Relaxed surfaces of Cs2Ba4CuZn4Si25Ge4 (I-4)

Miller indices refer to the conventional cell with roughly a = 10.7 Å, c = 15.2 Å. A slab's termination, or an adsorbate's site, needn't be the most stable one. Unless it was free, the lattice is the bulk crystal's, which may come from another functional.

A (101) slab (8 Ba, 4 Cs, 2 Cu, 8 Ge, 50 Si and 8 Zn atoms), relaxed in r2SCAN with the first 40 atoms held:
80
Lattice="10.6928 0 0 -5.3464 9.28 0 0 0 32.7291" pbc="T T F"
Ba -0.017 3.114 12.445
Si 5.33 0.643 12.548
Zn 7.421 1.839 12.45
Si 3.263 1.872 12.498
Si 3.272 4.278 12.528
Si 5.347 5.562 12.482
Ba 2.603 7.737 12.541
Ba -2.603 7.757 12.512
Ge 7.42 4.292 12.566
Si 0 0 13.607
Si -0.009 6.174 13.819
Si 8.703 1.15 14.433
Si 1.99 1.165 14.412
Si 5.359 6.977 14.418
Si -2 5.045 14.625
Ge 2.023 5.017 14.606
Si 0.017 8.498 14.568
Si -1.223 3.013 15.732
Si 1.223 3.014 15.731
Zn -2.075 8.809 15.728
Si 2.083 8.865 15.743
Cs 5.346 3.1 15.792
Si -3.361 6.671 15.76
Zn 3.342 6.711 15.799
Ba 5.364 9.233 16.93
Si 7.421 0.422 17.999
Ge 3.272 0.462 17.999
Ge 8.67 2.628 17.997
Si 2 2.655 18.017
Cs 0 6.2 17.977
Si 4.11 6.26 18.04
Si 6.583 6.279 18.012
Si 5.346 0.811 19.223
Si 3.361 4.271 19.166
Zn 7.351 4.321 19.191
Si 0.009 2.275 19.35
Si -3.384 8.17 19.376
Si 3.384 8.18 19.362
Si 5.333 3.109 19.905
Cu 0 0.02 20.162
Ba 0.067 6.242 8.185
Ge 3.301 6.63 9.174
Ge -2.018 8.752 9.227
Cs 5.329 2.99 9.299
Si -1.138 3.141 9.39
Si 1.182 3.176 9.402
Si 2.084 8.754 9.432
Si -3.207 6.703 9.47
Si 8.745 1.137 10.422
Zn 2.014 1.175 10.414
Si 5.339 6.976 10.479
Si -1.972 5.053 10.585
Si 1.996 5.076 10.589
Si 0.033 8.461 10.589
Si 5.353 9.264 11.167
Cu 0.005 6.17 11.42
Ba 5.31 6.182 21.12
Ba 2.65 1.61 21.214
Ba 8.067 1.587 21.189
Zn 2.079 4.953 21.204
Si -0.006 8.687 21.236
Si -0.026 3.775 21.255
Si -2.097 4.988 21.259
Si -2.066 7.399 21.26
Ge 2.052 7.4 21.268
Si 0.012 0.008 22.549
Si 5.356 3.106 22.453
Si 5.46 0.816 23.208
Si 0.103 2.337 23.235
Si 3.34 4.225 23.238
Si 7.332 4.284 23.21
Ge -3.316 8.097 23.331
Si 3.308 8.176 23.304
Si 6.377 6.149 24.193
Zn 3.291 0.66 24.342
Zn 8.563 2.465 24.289
Si 4.121 6.169 24.271
Si 7.354 0.43 24.529
Si 2.051 2.678 24.472
Cs 0.111 6.158 24.485

A (101) slab (8 Ba, 4 Cs, 2 Cu, 8 Ge, 50 Si and 8 Zn atoms), relaxed in r2SCAN with the first 40 atoms held:
80
Lattice="10.6928 0 0 -5.3464 9.28 0 0 0 32.8128" pbc="T T F"
Si 5.346 3.12 12.56
Si -0.009 0.014 12.772
Si 5.359 0.816 13.371
Si 3.357 4.269 13.386
Si 7.336 4.284 13.365
Si 0.017 2.338 13.521
Ge -3.324 8.137 13.559
Si 3.347 8.165 13.578
Si 7.331 0.511 14.713
Zn 8.618 2.649 14.681
Si 2.083 2.705 14.696
Si 4.123 6.133 14.685
Si 6.569 6.134 14.684
Cs 0 6.22 14.745
Zn 3.342 0.551 14.752
Ba 5.364 3.072 15.883
Cs 0 0.04 16.93
Ge 3.324 5.747 16.95
Si 4.11 0.099 16.993
Si 6.583 0.119 16.965
Si 2.075 3.541 16.952
Ge 8.619 3.582 16.952
Si 7.346 5.775 16.969
Si -1.985 7.39 18.119
Zn 2.005 7.44 18.144
Si -0.001 3.93 18.176
Si 3.384 2.02 18.315
Si 7.309 2.01 18.329
Si 5.355 5.395 18.303
Si -0.013 6.229 18.858
Cu 5.346 3.139 19.115
Ba 5.329 0.073 20.138
Zn -3.272 8.078 20.143
Si 8.618 1.237 20.221
Si 0.001 2.521 20.175
Ba 2.743 4.716 20.205
Ba 7.949 4.696 20.233
Si 5.33 6.882 20.24
Si 3.263 8.112 20.191
Ge 2.074 1.252 20.259
Cs -0.019 6.104 8.166
Ge 3.247 0.541 8.272
Si 7.49 0.53 8.442
Ge 8.614 2.562 8.358
Si 4.196 6.296 8.414
Si 6.474 6.328 8.431
Si 2.097 2.601 8.464
Si 5.358 0.834 9.442
Si 3.418 4.279 9.402
Zn 7.352 4.352 9.398
Si 0.03 2.237 9.505
Si -3.387 8.23 9.524
Si 3.364 8.179 9.553
Si 5.373 3.12 10.116
Cu 10.677 0.004 10.353
Si -2.082 5.002 11.439
Zn 2.061 4.951 11.399
Si -2.081 7.409 11.44
Si -0.013 8.684 11.43
Si -0.028 3.743 11.453
Ba 5.318 6.246 11.528
Ge 2.053 7.406 11.505
Ba 2.619 1.539 11.559
Ba 8.08 1.585 11.565
Si 0.011 6.227 21.304
Si 5.344 3.144 21.513
Si 0.085 3.939 22.14
Si 1.971 7.412 22.134
Si -2.01 7.341 22.18
Ge 7.358 1.945 22.299
Si 3.309 2.067 22.327
Si 5.437 5.454 22.28
Zn 3.214 5.559 23.246
Si 1.056 9.261 23.235
Si 4.115 0.007 23.26
Zn -2.125 3.828 23.254
Cs -5.241 9.259 23.367
Si 1.916 3.535 23.598
Si -3.304 5.911 23.6
Ba -0.125 6.19 24.594

A (112) slab (8 Ba, 4 Cs, 2 Cu, 8 Ge, 50 Si and 8 Zn atoms), relaxed in r2SCAN with the first 30 atoms held:
80
Lattice="10.7099 0 0 0 15.1219 0 0 0 25.9231" pbc="T T F"
Ba 5.404 9.513 10.914
Ba 10.66 1.928 10.955
Ge 3.338 12.225 11.524
Si 7.355 12.204 11.493
Zn 8.668 14.226 11.481
Si 2.001 14.257 11.463
Ge 3.287 2.897 11.576
Si 7.493 2.894 11.597
Si 0.027 5.162 11.645
Si 5.369 6.163 11.601
Si 2.15 8.425 11.613
Zn 8.599 8.457 11.551
Zn 5.412 3.83 12.378
Ge 0.015 7.525 12.353
Ba 8.079 5.633 13.545
Cs 5.372 0 13.603
Ge 9.477 0.036 13.605
Si 1.302 0.053 13.614
Si 1.967 2.386 13.596
Si 8.768 2.399 13.619
Cu 0.017 3.78 13.603
Ba 2.683 5.609 13.644
Si 5.372 7.561 13.603
Si 3.37 8.959 13.607
Si 7.361 8.977 13.613
Cs 0.017 11.341 13.603
Zn 4.147 11.292 13.647
Si 6.642 11.272 13.593
Si 5.366 3.85 14.873
Si 0.032 7.508 14.888
Si 8.643 1.343 8.016
Si 7.347 9.991 8.147
Ba 2.626 13.172 8.119
Si 10.702 0.134 8.225
Si 1.321 3.808 8.199
Si 3.355 10.005 8.213
Ba 8.149 13.176 8.166
Cs 5.428 3.774 8.324
Cs 10.668 7.549 8.335
Ge 4.121 7.764 8.308
Cu 5.357 11.233 8.333
Si 1.818 1.561 8.417
Zn 9.615 3.517 8.372
Si 6.554 7.838 8.431
Si 10.698 11.484 9.858
Si 5.39 15.039 9.942
Si 7.511 0.933 10.129
Si 3.227 0.85 10.245
Si 2.082 10.435 10.236
Si 8.593 10.472 10.187
Si 5.363 12.749 10.202
Si 0.042 13.794 10.196
Si 2.012 4.66 10.31
Si 7.334 6.672 10.338
Si 8.705 4.681 10.353
Si 3.369 6.698 10.386
Si 0.088 5.146 15.548
Si 7.431 2.841 15.573
Si 3.239 2.978 15.581
Si 5.445 6.161 15.611
Si 8.629 8.494 15.595
Si 2.083 8.555 15.572
Si 7.459 12.169 15.654
Si 1.888 14.148 15.732
Si 8.789 14.194 15.696
Si 3.335 12.222 15.755
Si 7.341 0.717 16.58
Zn 3.396 0.791 16.594
Ba 0.011 1.977 16.574
Zn 3.242 6.605 16.642
Si 7.515 6.617 16.603
Ba 5.351 9.505 16.557
Si 5.426 12.944 16.641
Si 2.016 4.604 16.841
Ge 8.739 4.643 16.802
Si 2.108 10.484 16.893
Si 10.699 13.617 16.967
Ge 8.506 10.449 17.087
Zn 10.708 11.298 17.462
Ge 5.414 15.054 17.609

A (001) slab (8 Ba, 4 Cs, 2 Cu, 8 Ge, 50 Si and 8 Zn atoms), relaxed in r2SCAN with the first 38 atoms held:
80
Lattice="10.6928 0 0 0 10.6928 0 0 0 31.5504" pbc="T T F"
Si 5.355 1.963 12.482
Si 5.338 8.73 12.482
Si 7.346 3.272 12.941
Si 3.347 7.421 12.941
Ge 3.324 3.272 12.974
Ge 7.369 7.42 12.974
Si -0.001 1.223 13.753
Si 0.001 9.47 13.753
Cu 5.346 0 13.858
Cs 0 5.346 13.858
Si 4.123 5.346 13.964
Si 6.569 5.347 13.964
Ge 8.619 2.023 14.742
Ge 2.074 8.67 14.742
Si 2.075 2 14.776
Si 8.618 8.693 14.776
Si 3.384 0.009 15.234
Si 7.309 10.684 15.234
Ba 5.364 2.603 15.775
Ba 5.329 8.09 15.775
Si 3.357 5.333 16.235
Si 7.336 5.359 16.235
Zn 8.618 3.342 16.814
Si 2.083 3.361 16.759
Si 8.609 7.331 16.759
Zn 2.075 7.351 16.814
Si 6.583 0.017 17.566
Si 4.11 10.676 17.566
Cs 0 0 17.651
Si 0.017 4.11 17.736
Si 5.346 5.346 17.651
Si 10.676 6.583 17.736
Zn 3.342 2.075 18.488
Si 7.331 2.083 18.543
Si 3.361 8.609 18.543
Zn 7.351 8.618 18.488
Si 5.359 3.357 19.067
Si 5.333 7.336 19.067
Ba 10.624 7.948 8.238
Si 1.967 10.643 8.55
Si 8.681 0.017 8.626
Si 3.142 1.717 9.357
Zn 7.47 1.912 9.386
Zn 3.227 8.8 9.418
Si 7.54 8.892 9.379
Si 0.002 0.058 9.913
Si 5.279 1.195 10.156
Cs 5.342 5.32 10.17
Si 5.414 9.469 10.166
Si 1.144 5.292 10.374
Si 9.606 5.377 10.432
Zn 2.042 3.207 10.832
Si 8.737 3.278 10.95
Zn 8.666 7.441 10.907
Si 1.943 7.398 10.982
Si 0.009 1.993 11.406
Si -0.001 8.744 11.428
Ba 7.993 0.005 12.05
Ba 2.689 0.014 12.066
Ba 8.057 5.347 19.433
Ba 2.63 5.351 19.435
Si 10.647 3.452 20.111
Si 0.04 7.275 20.145
Si 8.643 2.117 20.578
Ge 2.012 2.16 20.594
Ge 8.685 8.535 20.637
Si 2.038 8.576 20.591
Si 1.11 0.009 21.123
Si 9.571 0.007 21.153
Si 5.352 6.552 21.341
Si 5.329 4.109 21.357
Cs 5.355 10.66 21.468
Cu 10.657 5.37 21.565
Si 3.226 3.499 22.321
Si 7.438 7.187 22.291
Ge 3.33 7.461 22.411
Ge 7.332 3.187 22.453
Si 2.012 5.48 22.517
Si 8.609 5.246 22.554
Ba 0.022 2.723 23.342

A (110) slab (8 Ba, 4 Cs, 2 Cu, 8 Ge, 50 Si and 8 Zn atoms), relaxed in r2SCAN with the first 36 atoms held:
80
Lattice="10.7099 0 0 -0.0343 10.7099 0 0 0 30.9905" pbc="T T F"
Si 2.002 0.004 12.426
Si 8.721 0.01 12.407
Si 3.251 1.999 12.92
Zn 7.449 8.658 12.928
Si 7.488 1.991 12.958
Si 3.188 8.72 12.959
Si 0 0 13.823
Ge 1.233 5.357 13.787
Cs 5.338 5.355 13.823
Si 9.408 5.366 13.77
Si 5.34 1.285 13.876
Ge 5.323 9.46 13.86
Zn 2.041 3.233 14.719
Si 8.709 3.215 14.689
Si 1.966 7.494 14.688
Si 8.687 7.452 14.727
Si 10.694 1.989 15.24
Si 10.679 8.707 15.221
Ba 2.689 0.041 15.775
Ba 7.969 10.652 15.751
Si 5.356 1.95 16.21
Si 5.311 8.751 16.222
Si 3.355 3.245 16.742
Ge 7.372 3.276 16.72
Si 3.339 7.422 16.704
Si 7.338 7.482 16.718
Si 0.006 1.27 17.534
Cu 5.355 0 17.604
Cs -0.017 5.355 17.604
Zn 10.636 9.485 17.554
Si 4.068 5.344 17.674
Zn 6.563 5.399 17.653
Si 2.104 1.99 18.466
Si 8.636 1.992 18.503
Ge 2.051 8.682 18.488
Si 8.555 8.703 18.49
Ba 2.656 5.411 8.215
Ba 8.036 5.405 8.25
Si 0.022 3.347 8.948
Si 0.011 7.398 8.894
Si 8.761 2.061 9.123
Ge 2.075 8.614 9.062
Si 1.975 2.139 9.173
Si 8.754 8.584 9.262
Cs 5.279 10.669 9.921
Zn 1.244 0.001 10.034
Cu 10.675 5.38 9.993
Si 5.338 6.601 10.013
Si 9.438 0.008 10.105
Zn 5.303 4.22 10.402
Si 3.142 3.339 10.893
Ge 7.496 3.283 10.879
Si 7.411 7.336 10.889
Si 3.259 7.357 10.913
Si 1.894 5.385 11.386
Si 8.756 5.357 11.41
Ba 0.037 2.681 11.981
Ba 10.675 8.051 11.963
Si 7.329 0.01 18.98
Si 3.381 10.695 19.009
Ba 5.332 2.711 19.338
Ba 5.37 8.016 19.365
Si 3.34 5.342 20.028
Si 7.267 5.399 20.102
Zn 2.128 3.277 20.543
Si 8.53 3.419 20.51
Si 2.123 7.322 20.519
Si 8.596 7.346 20.478
Si 10.675 6.463 21.022
Ge 0.007 4.193 21.138
Ge 6.66 0.024 21.336
Si 4.116 10.678 21.337
Cs 0.056 0.05 21.352
Si 5.263 5.37 21.527
Si 3.416 2.051 22.146
Si 7.267 2.186 22.069
Si 3.502 8.508 22.072
Zn 7.251 8.496 22.152
Si 5.303 3.246 22.549
Si 5.279 7.335 22.813
